La4Ga2Al4SnGe (Imm2)

La4Ga2Al4SnGe was built from La2GaAl2Ge (P-6m2; itself a constructed crystal) by replacing 50% of the Ge by Sn in an ordered pattern.

Our DFT code relaxed the cell in r2SCAN, with our DFT code's soft PAW datasets, plane waves to 500 eV, Gaussian smearing of 0.1 eV. A copy was also relaxed with the hybrid HSE06 (our DFT code), PBEsol (our DFT code) and the machine-learned potential MACE-MPA-0.

Computing times, on virtual CPUs of a shared Intel Xeon server
Method | k-points | One run
r2SCAN (our DFT code) | 7×7×7 | 2.4 min on 2 CPUs
PBEsol (our DFT code) | 7×7×7 | 2.8 min on 1 CPU
rMS-RPBEl (VASP) | 7×7×7 | not given
r2SCAN+SOC (our DFT code) | 7×7×7 | 2.4 min on 8 CPUs
HSE06 (our DFT code) | 7×7×7 | 84 s on 16 CPUs
HISS (our DFT code) | 7×7×7 | 96 s on 16 CPUs
MACE-MPA-0 | n/a | under 1 s on 1 CPU
One run is the wall time to compute the 12-atom cell from scratch, at fixed geometry with those k-points, plus any analysis of its bands, orbitals and charges, which differs between methods.

HSE06 tends to make a metal's bands too wide and its moments too large, so a GGA is often nearer to measurement. The density of states is a broadened average over interpolated bands, and can be 20% or more from the value at the Fermi level itself.

Property | r2SCAN | HSE06 | PBEsol | MACE-MPA-0
Formation energy (eV/atom) | −0.721 | −0.747 | −0.641 | −0.640
Volume per atom (Å³) | 24.97 | 24.76 | 24.04 | 24.94
Density of states within 0.4 eV of E_F (states/eV per atom) | 0.42 | 0.35 | 0.51 | n/a

It has no band gap in r2SCAN, and the states at the Fermi level are mainly La d. It has none in HSE06 or HISS either.

At 0 K, r2SCAN finds it unstable, with imaginary vibration at the zone centre (down to 44i cm⁻¹).

data_La4Ga2Al4SnGe
_symmetry_space_group_name_H-M 'Imm2'
_symmetry_Int_Tables_number 44
_cell_length_a 4.383
_cell_length_b 17.974
_cell_length_c 7.606
_cell_angle_alpha 90
_cell_angle_beta 90
_cell_angle_gamma 90
loop_
_atom_site_label
_atom_site_fract_x
_atom_site_fract_y
_atom_site_fract_z
Al1 0 0.2491 0.3329
Al2 0 0 0.3479
Al3 0 0.5 0.3211
Ga1 0 0.2507 0.6659
Sn1 0.5 0 0.1651
Ge1 0 0 0.6698
La1 0 0.373 0.0048
La2 0 0.1271 0.9945